Relaxed structures from a DFT study of Ir on Cu's site at the coherent twin boundary on (111) in Cu (Fm-3m)

They can include metastable forms and reference structures, such as a clean host or a free molecule. Learned potentials proposed many of the starting structures, and made any amorphous part.

A guest at one site (Cu191Ir), relaxed in r2SCAN:
192
Lattice="7.5852 -4.3793 0 0 8.7586 0 0 0 33.0426" pbc="T T T"
Cu 1.264 -0.731 2.047
Cu 3.792 -0.731 2.047
Cu 6.319 -0.729 2.05
Cu -0.001 1.46 2.047
Cu 2.528 1.46 2.041
Cu 5.057 1.46 2.047
Cu 1.263 3.65 2.047
Cu 3.793 3.65 2.047
Cu 6.323 3.651 2.05
Cu 2.528 5.836 2.05
Cu 5.057 -2.92 2.055
Cu 0 5.839 2.055
Cu 6.325 -3.646 4.116
Cu 5.052 -1.458 4.116
Cu 7.581 -1.457 4.11
Cu 1.263 0.729 4.103
Cu 3.793 0.729 4.103
Cu 6.317 0.733 4.116
Cu 2.528 2.92 4.103
Cu 5.061 2.922 4.11
Cu 1.264 5.104 4.116
Cu 3.793 5.104 4.116
Cu 0.005 7.301 4.116
Cu 2.528 7.294 4.11
Cu 6.314 -2.185 6.178
Cu 0.002 0.001 6.18
Cu 2.528 -0.016 6.152
Cu 5.055 0.001 6.18
Cu 7.577 0.004 6.178
Cu 1.25 2.198 6.152
Cu 3.807 2.198 6.152
Cu 6.328 2.195 6.178
Cu 2.528 4.377 6.18
Cu 5.065 4.383 6.178
Cu 1.265 6.56 6.178
Cu 3.792 6.56 6.178
Cu 5.057 -2.92 8.255
Cu 7.555 -2.909 8.255
Cu 3.799 -0.761 8.255
Cu 6.307 -0.722 8.255
Ir 2.528 1.46 8.255
Cu 5.087 1.47 8.255
Cu 1.24 3.671 8.255
Cu 3.817 3.671 8.255
Cu 6.334 3.657 8.255
Cu 0 5.839 8.255
Cu 2.528 5.823 8.255
Cu 1.258 7.997 8.255
Cu 6.314 -2.185 10.332
Cu 0.002 0.001 10.33
Cu 5.055 0.001 10.33
Cu 7.577 0.004 10.332
Cu 6.328 2.195 10.332
Cu 2.528 4.377 10.33
Cu 5.065 4.383 10.332
Cu 1.265 6.56 10.332
Cu 3.792 6.56 10.332
Cu 2.528 -0.016 10.358
Cu 1.25 2.198 10.358
Cu 3.807 2.198 10.358
Cu 6.325 -3.646 12.394
Cu 5.052 -1.458 12.394
Cu 7.581 -1.457 12.4
Cu 1.263 0.729 12.407
Cu 3.793 0.729 12.407
Cu 6.317 0.733 12.394
Cu 2.528 2.92 12.407
Cu 5.061 2.922 12.4
Cu 1.264 5.104 12.394
Cu 3.793 5.104 12.394
Cu 0.005 7.301 12.394
Cu 2.528 7.294 12.4
Cu 5.057 -2.92 14.455
Cu 1.264 -0.731 14.463
Cu 3.792 -0.731 14.463
Cu 6.319 -0.729 14.46
Cu -0.001 1.46 14.463
Cu 2.528 1.46 14.469
Cu 5.057 1.46 14.463
Cu 1.263 3.65 14.463
Cu 3.793 3.65 14.463
Cu 6.323 3.651 14.46
Cu 0 5.839 14.455
Cu 2.528 5.836 14.46
Cu 3.793 -2.19 16.522
Cu 6.32 -2.19 16.522
Cu 0.001 0.001 16.524
Cu 2.528 -0.001 16.526
Cu 5.056 0.001 16.524
Cu 1.263 2.19 16.526
Cu 3.794 2.19 16.526
Cu 6.322 2.19 16.522
Cu 0 4.38 16.522
Cu 2.528 4.378 16.524
Cu 5.057 4.38 16.522
Cu 1.264 6.568 16.522
Cu 6.321 -3.65 18.585
Cu 5.057 -1.46 18.585
Cu 7.584 -1.459 18.586
Cu 1.265 0.73 18.587
Cu 3.792 0.73 18.587
Cu 6.321 0.73 18.585
Cu 2.528 2.919 18.587
Cu 5.058 2.92 18.586
Cu 1.265 5.109 18.585
Cu 3.792 5.109 18.585
Cu 0 7.299 18.585
Cu 2.528 7.298 18.586
Cu 5.057 -2.92 20.647
Cu 1.264 -0.73 20.648
Cu 3.793 -0.73 20.648
Cu 6.321 -0.73 20.649
Cu 0 1.46 20.648
Cu 2.528 1.46 20.65
Cu 5.057 1.46 20.648
Cu 1.264 3.65 20.648
Cu 3.793 3.65 20.648
Cu 6.321 3.65 20.649
Cu 0 5.839 20.647
Cu 2.528 5.839 20.649
Cu 3.793 -2.19 22.709
Cu 6.321 -2.19 22.709
Cu 0.001 0 22.71
Cu 2.528 0 22.71
Cu 5.056 0 22.71
Cu 1.264 2.19 22.71
Cu 3.793 2.19 22.71
Cu 6.321 2.189 22.709
Cu 0 4.38 22.709
Cu 2.528 4.378 22.71
Cu 5.057 4.38 22.709
Cu 1.264 6.569 22.709
Cu 6.321 -3.649 24.776
Cu 2.528 -1.461 24.776
Cu 5.057 -1.46 24.776
Cu 1.264 0.73 24.776
Cu 3.792 0.73 24.776
Cu 6.321 0.73 24.776
Cu -0.001 2.92 24.776
Cu 2.528 2.919 24.776
Cu 5.057 2.92 24.776
Cu 1.264 5.109 24.776
Cu 3.792 5.109 24.776
Cu 0 7.299 24.776
Cu 3.793 -2.19 26.844
Cu 6.321 -2.19 26.844
Cu 0.001 0 26.843
Cu 2.528 0 26.843
Cu 5.056 0 26.843
Cu 1.264 2.19 26.843
Cu 3.793 2.19 26.843
Cu 6.321 2.189 26.844
Cu 0 4.38 26.844
Cu 2.528 4.378 26.843
Cu 5.057 4.38 26.844
Cu 1.264 6.569 26.844
Cu 5.057 -2.92 28.906
Cu 1.264 -0.73 28.905
Cu 3.793 -0.73 28.905
Cu 6.321 -0.73 28.903
Cu 0 1.46 28.905
Cu 2.528 1.46 28.903
Cu 5.057 1.46 28.905
Cu 1.264 3.65 28.905
Cu 3.793 3.65 28.905
Cu 6.321 3.65 28.903
Cu 0 5.839 28.906
Cu 2.528 5.839 28.903
Cu 6.321 -3.65 30.967
Cu 5.057 -1.46 30.967
Cu 7.584 -1.459 30.967
Cu 1.265 0.73 30.966
Cu 3.792 0.73 30.966
Cu 6.321 0.73 30.967
Cu 2.528 2.919 30.966
Cu 5.058 2.92 30.967
Cu 1.265 5.109 30.967
Cu 3.792 5.109 30.967
Cu 0 7.299 30.967
Cu 2.528 7.298 30.967
Cu 3.793 -2.19 33.031
Cu 6.32 -2.19 33.031
Cu 0.001 0.001 33.028
Cu 2.528 -0.001 33.027
Cu 5.056 0.001 33.028
Cu 1.263 2.19 33.027
Cu 3.794 2.19 33.027
Cu 6.322 2.19 33.031
Cu 0 4.38 33.031
Cu 2.528 4.378 33.028
Cu 5.057 4.38 33.031
Cu 1.264 6.568 33.031

A guest at one site (Cu191Ir), relaxed in r2SCAN:
192
Lattice="7.5852 -4.3793 0 0 8.7586 0 0 0 33.0426" pbc="T T T"
Cu 5.052 -2.917 2.045
Cu 1.265 -0.73 2.04
Cu 0 1.461 2.04
Cu 2.533 1.463 2.045
Cu 6.32 3.649 2.04
Cu 0 5.833 2.045
Cu 3.789 -0.727 2.05
Cu 6.32 -0.734 2.05
Cu 5.061 1.461 2.05
Cu 1.265 3.645 2.05
Cu 3.796 3.652 2.05
Cu 2.524 5.84 2.05
Cu 6.305 -3.64 4.089
Cu 2.531 -1.461 4.114
Cu 5.051 -1.456 4.115
Cu 1.28 0.739 4.089
Cu 3.799 0.733 4.115
Cu 6.32 0.723 4.115
Cu 0 2.922 4.114
Cu 2.534 2.924 4.115
Cu 5.055 2.918 4.114
Cu 1.265 5.102 4.115
Cu 3.786 5.112 4.115
Cu 0 7.28 4.089
Cu 3.791 -2.189 6.187
Cu 6.306 -2.165 6.187
Ir 0 0 6.18
Cu 2.557 0.001 6.187
Cu 5.057 0 6.187
Cu 1.28 2.214 6.187
Cu 3.794 2.191 6.187
Cu 6.308 2.164 6.187
Cu 0 4.377 6.187
Cu 2.528 4.379 6.187
Cu 5.028 4.38 6.187
Cu 1.278 6.544 6.187
Cu 5.051 -2.916 8.266
Cu 1.276 -0.737 8.284
Cu 3.797 -0.731 8.264
Cu 6.32 -0.725 8.264
Cu 0 1.473 8.284
Cu 2.534 1.463 8.266
Cu 5.053 1.456 8.264
Cu 3.788 3.648 8.264
Cu 6.309 3.643 8.284
Cu 1.265 3.654 8.264
Cu 0 5.833 8.266
Cu 2.532 5.836 8.264
Cu 3.792 -2.189 10.332
Cu 6.319 -2.186 10.339
Cu 0 0 10.337
Cu 2.532 0 10.339
Cu 5.057 0 10.334
Cu 1.266 2.193 10.339
Cu 3.793 2.19 10.332
Cu 6.319 2.187 10.339
Cu 0 4.378 10.332
Cu 2.528 4.379 10.334
Cu 5.053 4.379 10.339
Cu 1.266 6.566 10.339
Cu 6.321 -3.649 12.398
Cu 2.528 -1.46 12.4
Cu 5.054 -1.459 12.396
Cu 1.265 0.73 12.398
Cu 3.795 0.732 12.396
Cu 6.321 0.727 12.396
Cu 0 2.919 12.4
Cu 2.531 2.921 12.396
Cu 5.057 2.92 12.4
Cu 1.264 5.106 12.396
Cu 3.79 5.111 12.396
Cu 0 7.298 12.398
Cu 5.057 -2.919 14.458
Cu 1.264 -0.73 14.461
Cu 3.792 -0.728 14.46
Cu 6.32 -0.731 14.46
Cu 0 1.46 14.461
Cu 2.529 1.46 14.458
Cu 5.058 1.459 14.46
Cu 1.265 3.648 14.46
Cu 6.321 3.65 14.461
Cu 3.793 3.651 14.46
Cu 0 5.839 14.458
Cu 2.527 5.839 14.46
Cu 3.792 -2.19 16.52
Cu 6.321 -2.19 16.523
Cu 0 0 16.522
Cu 2.528 0 16.523
Cu 5.057 0 16.522
Cu 1.264 2.189 16.523
Cu 3.793 2.19 16.52
Cu 6.321 2.19 16.523
Cu 0 4.379 16.52
Cu 2.528 4.379 16.522
Cu 5.057 4.38 16.523
Cu 1.264 6.569 16.523
Cu 6.321 -3.65 18.585
Cu 2.528 -1.46 18.584
Cu 5.057 -1.46 18.584
Cu 1.264 0.73 18.585
Cu 3.793 0.73 18.584
Cu 6.321 0.73 18.584
Cu 0 2.919 18.584
Cu 2.529 2.92 18.584
Cu 5.057 2.92 18.584
Cu 1.264 5.109 18.584
Cu 3.792 5.109 18.584
Cu 0 7.299 18.585
Cu 5.057 -2.92 20.646
Cu 1.265 -0.73 20.647
Cu 3.793 -0.729 20.646
Cu 6.32 -0.73 20.646
Cu 0 1.46 20.647
Cu 2.528 1.46 20.646
Cu 5.057 1.459 20.646
Cu 1.265 3.649 20.646
Cu 3.793 3.65 20.646
Cu 6.321 3.649 20.647
Cu 0 5.839 20.646
Cu 2.528 5.839 20.646
Cu 3.792 -2.189 22.707
Cu 6.32 -2.189 22.708
Cu 0 0 22.708
Cu 2.529 0 22.708
Cu 5.057 0 22.707
Cu 1.265 2.19 22.708
Cu 3.793 2.19 22.707
Cu 6.321 2.189 22.708
Cu 0 4.379 22.707
Cu 2.528 4.379 22.707
Cu 5.056 4.38 22.708
Cu 1.264 6.568 22.708
Cu 6.321 -3.649 24.774
Cu 2.527 -1.459 24.774
Cu 5.057 -1.459 24.774
Cu 1.264 0.73 24.774
Cu 3.793 0.73 24.774
Cu 6.321 0.73 24.774
Cu 0 2.918 24.774
Cu 2.529 2.92 24.774
Cu 5.058 2.92 24.774
Cu 1.264 5.109 24.774
Cu 3.792 5.109 24.774
Cu 0 7.299 24.774
Cu 3.792 -2.189 26.84
Cu 6.321 -2.189 26.842
Cu 0 0 26.84
Cu 2.529 0 26.842
Cu 5.057 0 26.842
Cu 1.264 2.19 26.842
Cu 3.793 2.19 26.84
Cu 6.321 2.189 26.842
Cu 0 4.379 26.84
Cu 2.528 4.379 26.842
Cu 5.056 4.379 26.842
Cu 1.264 6.569 26.842
Cu 5.056 -2.919 28.902
Cu 1.264 -0.73 28.901
Cu 3.793 -0.73 28.903
Cu 6.321 -0.73 28.903
Cu 0 1.459 28.901
Cu 2.529 1.46 28.902
Cu 5.056 1.46 28.903
Cu 1.264 3.65 28.903
Cu 3.793 3.649 28.903
Cu 6.321 3.65 28.901
Cu 0 5.838 28.902
Cu 2.529 5.839 28.903
Cu 6.32 -3.649 30.963
Cu 2.528 -1.459 30.964
Cu 5.057 -1.459 30.966
Cu 1.265 0.73 30.963
Cu 3.793 0.73 30.966
Cu 6.32 0.729 30.966
Cu 0 2.919 30.964
Cu 2.529 2.92 30.966
Cu 5.058 2.92 30.964
Cu 1.265 5.109 30.966
Cu 3.792 5.109 30.966
Cu 0 7.298 30.963
Cu 3.79 -2.188 33.027
Cu 6.32 -2.19 33.026
Cu 0 0 33.021
Cu 2.529 0.001 33.026
Cu 5.057 0 33.032
Cu 1.265 2.189 33.026
Cu 3.795 2.191 33.027
Cu 6.322 2.189 33.026
Cu 0 4.377 33.027
Cu 2.528 4.379 33.032
Cu 5.056 4.38 33.026
Cu 1.263 6.568 33.026

A guest at one site (Cu191Ir), relaxed in r2SCAN:
192
Lattice="7.5852 -4.3793 0 0 8.7586 0 0 0 33.0426" pbc="T T T"
Cu 7.57 -2.911 2.028
Cu 3.795 -0.731 2.05
Cu 2.544 1.469 2.028
Cu 6.319 3.648 2.05
Cu 1.264 3.652 2.05
Cu 1.264 8.011 2.028
Cu 6.316 -0.726 2.051
Cu 5.063 1.462 2.051
Cu 7.584 1.453 2.051
Cu 3.798 3.654 2.051
Cu 2.529 5.832 2.051
Cu 5.05 5.842 2.051
Cu 5.057 -1.46 4.123
Cu 7.57 -1.435 4.123
Ir 1.264 0.73 4.123
Cu 3.822 0.73 4.123
Cu 6.321 0.73 4.123
Cu 2.543 2.945 4.123
Cu 5.057 2.92 4.123
Cu 7.571 2.894 4.123
Cu 1.264 5.109 4.123
Cu 3.793 5.109 4.123
Cu 6.292 5.109 4.123
Cu 2.543 7.274 4.123
Cu 6.318 -2.188 6.195
Cu 2.543 -0.009 6.216
Cu 5.063 -0.002 6.194
Cu 7.584 0.006 6.194
Cu 1.264 2.207 6.216
Cu 3.796 2.191 6.195
Cu 6.316 2.186 6.194
Cu 2.529 4.386 6.194
Cu 5.051 4.377 6.194
Cu 7.57 4.371 6.216
Cu 1.264 6.566 6.195
Cu 3.798 6.565 6.194
Cu 5.059 -2.922 8.264
Cu 1.264 -0.73 8.27
Cu 3.796 -0.732 8.266
Cu 6.324 -0.731 8.264
Cu 0 1.46 8.27
Cu 2.529 1.46 8.27
Cu 5.054 1.458 8.264
Cu 3.79 3.648 8.264
Cu 6.317 3.647 8.266
Cu 1.264 3.654 8.266
Cu 0 5.842 8.264
Cu 2.529 5.842 8.264
Cu 3.795 -2.191 10.333
Cu 6.32 -2.189 10.334
Cu 0 0 10.333
Cu 2.529 0 10.333
Cu 5.059 -0.001 10.333
Cu 1.264 2.19 10.333
Cu 3.794 2.19 10.334
Cu 6.319 2.188 10.333
Cu 0 4.382 10.333
Cu 2.528 4.382 10.333
Cu 5.054 4.378 10.333
Cu 1.264 6.567 10.334
Cu 6.32 -3.649 12.393
Cu 2.529 -1.46 12.393
Cu 5.057 -1.46 12.396
Cu 1.264 0.73 12.395
Cu 3.793 0.73 12.393
Cu 6.321 0.73 12.397
Cu 0 2.92 12.393
Cu 2.529 2.92 12.393
Cu 5.056 2.919 12.396
Cu 1.264 5.11 12.396
Cu 3.793 5.109 12.397
Cu 0 7.298 12.393
Cu 5.057 -2.919 14.458
Cu 1.264 -0.73 14.456
Cu 3.792 -0.73 14.457
Cu 6.321 -0.73 14.458
Cu 0 1.46 14.456
Cu 2.528 1.46 14.456
Cu 5.056 1.46 14.458
Cu 1.264 3.649 14.457
Cu 3.793 3.649 14.458
Cu 6.321 3.649 14.457
Cu 0 5.839 14.458
Cu 2.528 5.839 14.458
Cu 3.793 -2.19 16.519
Cu 6.321 -2.19 16.52
Cu 0 0 16.519
Cu 2.528 0 16.519
Cu 5.057 0 16.519
Cu 1.264 2.19 16.519
Cu 3.792 2.189 16.52
Cu 6.321 2.19 16.519
Cu 0 4.379 16.519
Cu 2.528 4.379 16.519
Cu 5.057 4.379 16.519
Cu 1.264 6.569 16.52
Cu 6.321 -3.65 18.582
Cu 2.529 -1.46 18.582
Cu 5.057 -1.46 18.581
Cu 1.264 0.73 18.582
Cu 3.793 0.73 18.582
Cu 6.321 0.73 18.582
Cu 0 2.92 18.582
Cu 2.528 2.92 18.582
Cu 5.056 2.919 18.581
Cu 1.264 5.11 18.581
Cu 3.793 5.109 18.582
Cu 0 7.299 18.582
Cu 5.057 -2.919 20.644
Cu 1.264 -0.73 20.644
Cu 3.793 -0.73 20.644
Cu 6.321 -0.73 20.644
Cu 0 1.46 20.644
Cu 2.529 1.46 20.644
Cu 5.057 1.46 20.644
Cu 1.264 3.65 20.644
Cu 3.793 3.649 20.644
Cu 6.321 3.649 20.644
Cu 0 5.839 20.644
Cu 2.528 5.839 20.644
Cu 3.792 -2.19 22.705
Cu 6.321 -2.19 22.706
Cu 0 0 22.705
Cu 2.529 0 22.705
Cu 5.057 0.001 22.705
Cu 1.264 2.19 22.705
Cu 3.793 2.19 22.706
Cu 6.322 2.189 22.705
Cu -0.001 4.379 22.705
Cu 2.529 4.379 22.705
Cu 5.057 4.38 22.705
Cu 1.264 6.569 22.706
Cu 6.321 -3.649 24.773
Cu 2.528 -1.46 24.773
Cu 5.056 -1.459 24.771
Cu 1.264 0.73 24.772
Cu 3.793 0.73 24.773
Cu 6.321 0.73 24.774
Cu 0 2.92 24.773
Cu 2.529 2.92 24.773
Cu 5.057 2.92 24.771
Cu 1.264 5.108 24.771
Cu 3.793 5.109 24.774
Cu 0 7.299 24.773
Cu 3.793 -2.189 26.84
Cu 6.32 -2.189 26.84
Cu 0 0 26.839
Cu 2.528 0 26.839
Cu 5.057 0 26.84
Cu 1.264 2.189 26.839
Cu 3.793 2.19 26.84
Cu 6.321 2.19 26.84
Cu 0 4.379 26.84
Cu 2.528 4.379 26.84
Cu 5.057 4.379 26.84
Cu 1.264 6.568 26.84
Cu 5.056 -2.92 28.902
Cu 1.264 -0.731 28.899
Cu 3.792 -0.73 28.901
Cu 6.321 -0.729 28.902
Cu -0.001 1.46 28.899
Cu 2.529 1.46 28.899
Cu 5.057 1.459 28.902
Cu 1.264 3.649 28.901
Cu 6.322 3.65 28.901
Cu 3.793 3.65 28.902
Cu -0.001 5.839 28.902
Cu 2.529 5.839 28.902
Cu 6.321 -3.649 30.963
Cu 5.055 -1.459 30.964
Cu 7.584 -1.46 30.963
Cu 1.264 0.73 30.958
Cu 3.793 0.731 30.963
Cu 6.321 0.73 30.968
Cu 2.529 2.919 30.963
Cu 5.059 2.921 30.964
Cu 1.264 5.107 30.964
Cu 3.793 5.109 30.968
Cu 0.001 7.298 30.963
Cu 2.528 7.298 30.963
Cu 6.317 -2.187 33.025
Cu -0.001 0 33.021
Cu 2.529 0 33.021
Cu 5.054 0.003 33.029
Cu 7.584 -0.004 33.029
Cu 1.264 2.19 33.021
Cu 3.797 2.192 33.025
Cu 6.325 2.191 33.029
Cu 2.529 4.375 33.029
Cu 5.06 4.382 33.029
Cu 1.264 6.564 33.025
Cu 3.789 6.57 33.029

A guest at one site (Cu191Ir), relaxed in r2SCAN:
192
Lattice="7.5852 -4.3793 0 0 8.7586 0 0 0 33.0426" pbc="T T T"
Cu 5.057 -2.92 2.059
Cu 7.556 -2.92 2.059
Cu 3.807 -0.755 2.059
Cu 6.321 -0.73 2.059
Ir 2.528 1.46 2.058
Cu 5.086 1.46 2.059
Cu 6.321 3.649 2.059
Cu 1.25 3.674 2.059
Cu 3.807 3.674 2.059
Cu 0 5.839 2.059
Cu 2.528 5.839 2.059
Cu 1.25 8.004 2.059
Cu 5.062 -1.464 4.131
Cu 7.583 -1.458 4.132
Cu 6.327 0.727 4.131
Cu 5.059 2.921 4.132
Cu 7.58 2.915 4.131
Cu 1.263 5.116 4.131
Cu 3.793 5.116 4.131
Cu 6.315 5.107 4.131
Cu 2.528 7.296 4.132
Cu 1.249 0.721 4.153
Cu 3.808 0.721 4.153
Cu 2.528 2.937 4.153
Cu 3.793 -2.186 6.194
Cu 6.324 -2.192 6.194
Cu 2.528 -0.001 6.202
Cu 5.061 -0.002 6.198
Cu 1.264 2.19 6.202
Cu 3.793 2.19 6.202
Cu 6.318 2.187 6.194
Cu 0.004 4.378 6.194
Cu 2.528 4.384 6.198
Cu 5.053 4.378 6.194
Cu 7.581 4.377 6.198
Cu 1.263 6.573 6.194
Cu 5.057 -2.92 8.26
Cu 1.263 -0.73 8.265
Cu 3.793 -0.73 8.265
Cu 6.323 -0.731 8.264
Cu 0 1.459 8.265
Cu 2.528 1.46 8.269
Cu 5.057 1.459 8.265
Cu 1.265 3.65 8.265
Cu 3.792 3.65 8.265
Cu 6.319 3.648 8.264
Cu 0 5.839 8.26
Cu 2.528 5.841 8.264
Cu 3.793 -2.189 10.332
Cu 6.321 -2.191 10.332
Cu 0 0 10.33
Cu 2.528 -0.001 10.332
Cu 5.057 0 10.33
Cu 1.263 2.19 10.332
Cu 3.793 2.19 10.332
Cu 6.321 2.189 10.332
Cu 0.001 4.38 10.332
Cu 2.528 4.38 10.33
Cu 5.056 4.38 10.332
Cu 1.263 6.569 10.332
Cu 6.321 -3.65 12.393
Cu 2.528 -1.46 12.393
Cu 5.057 -1.459 12.393
Cu 1.264 0.73 12.392
Cu 3.793 0.73 12.392
Cu 6.321 0.729 12.393
Cu 0 2.92 12.393
Cu 2.528 2.92 12.392
Cu 5.057 2.92 12.393
Cu 1.265 5.11 12.393
Cu 3.792 5.11 12.393
Cu -0.001 7.299 12.393
Cu 5.057 -2.92 14.454
Cu 1.264 -0.73 14.455
Cu 3.793 -0.73 14.455
Cu 6.321 -0.73 14.457
Cu 0 1.46 14.455
Cu 2.528 1.46 14.454
Cu 5.057 1.46 14.455
Cu 1.264 3.65 14.455
Cu 3.792 3.65 14.455
Cu 6.321 3.649 14.457
Cu 0 5.839 14.454
Cu 2.528 5.84 14.457
Cu 3.793 -2.189 16.518
Cu 6.321 -2.19 16.518
Cu 0 0 16.518
Cu 2.528 0 16.517
Cu 5.057 0 16.518
Cu 1.264 2.19 16.517
Cu 3.793 2.19 16.517
Cu 6.321 2.189 16.518
Cu 0.001 4.38 16.518
Cu 2.528 4.379 16.518
Cu 5.056 4.38 16.518
Cu 1.264 6.569 16.518
Cu 6.321 -3.65 18.58
Cu 2.528 -1.46 18.58
Cu 5.057 -1.46 18.58
Cu 1.264 0.73 18.58
Cu 3.793 0.73 18.58
Cu 6.321 0.73 18.58
Cu 0 2.92 18.58
Cu 2.528 2.92 18.58
Cu 5.057 2.92 18.58
Cu 1.264 5.11 18.58
Cu 3.792 5.11 18.58
Cu 0 7.299 18.58
Cu 5.057 -2.92 20.642
Cu 1.264 -0.73 20.642
Cu 3.793 -0.73 20.642
Cu 6.321 -0.73 20.643
Cu 0 1.459 20.642
Cu 2.528 1.46 20.641
Cu 5.057 1.459 20.642
Cu 1.264 3.65 20.642
Cu 3.792 3.65 20.642
Cu 6.321 3.649 20.643
Cu 0 5.839 20.642
Cu 2.528 5.839 20.643
Cu 3.793 -2.19 22.704
Cu 6.321 -2.19 22.704
Cu 0 0 22.704
Cu 2.528 0 22.703
Cu 5.057 0 22.704
Cu 1.264 2.19 22.703
Cu 3.792 2.19 22.703
Cu 6.321 2.189 22.704
Cu 0 4.38 22.704
Cu 2.528 4.379 22.704
Cu 5.056 4.38 22.704
Cu 1.264 6.569 22.704
Cu 6.321 -3.65 24.771
Cu 2.528 -1.461 24.771
Cu 5.057 -1.459 24.771
Cu 1.264 0.73 24.77
Cu 3.792 0.73 24.77
Cu 6.321 0.729 24.771
Cu -0.001 2.92 24.771
Cu 2.528 2.919 24.77
Cu 5.057 2.92 24.771
Cu 1.265 5.109 24.771
Cu 3.792 5.109 24.771
Cu 0 7.299 24.771
Cu 3.793 -2.19 26.839
Cu 6.32 -2.19 26.839
Cu 0.001 0 26.838
Cu 2.528 -0.001 26.836
Cu 5.056 0 26.838
Cu 1.264 2.19 26.836
Cu 3.793 2.19 26.836
Cu 6.322 2.189 26.839
Cu 0 4.38 26.839
Cu 2.528 4.379 26.838
Cu 5.057 4.38 26.839
Cu 1.264 6.569 26.839
Cu 5.057 -2.92 28.904
Cu 1.265 -0.73 28.898
Cu 3.792 -0.73 28.898
Cu 6.319 -0.729 28.9
Cu 0 1.461 28.898
Cu 2.528 1.46 28.894
Cu 5.057 1.461 28.898
Cu 1.263 3.649 28.898
Cu 3.793 3.649 28.898
Cu 6.323 3.651 28.9
Cu 0 5.839 28.904
Cu 2.528 5.837 28.9
Cu 6.324 -3.647 30.965
Cu 5.053 -1.458 30.965
Cu 7.581 -1.457 30.961
Cu 1.264 0.73 30.957
Cu 3.793 0.73 30.957
Cu 6.318 0.733 30.965
Cu 2.528 2.92 30.957
Cu 5.061 2.922 30.961
Cu 1.263 5.105 30.965
Cu 3.793 5.105 30.965
Cu 0.004 7.3 30.965
Cu 2.528 7.294 30.961
Cu 6.315 -2.187 33.029
Cu 2.528 -0.018 33.006
Cu 5.059 -0.001 33.028
Cu 7.58 0.004 33.029
Cu 1.249 2.198 33.006
Cu 3.808 2.198 33.006
Cu 6.327 2.192 33.029
Cu 2.528 4.382 33.028
Cu 5.062 4.383 33.029
Cu 7.583 4.378 33.028
Cu 1.263 6.562 33.029
Cu 3.793 6.562 33.029
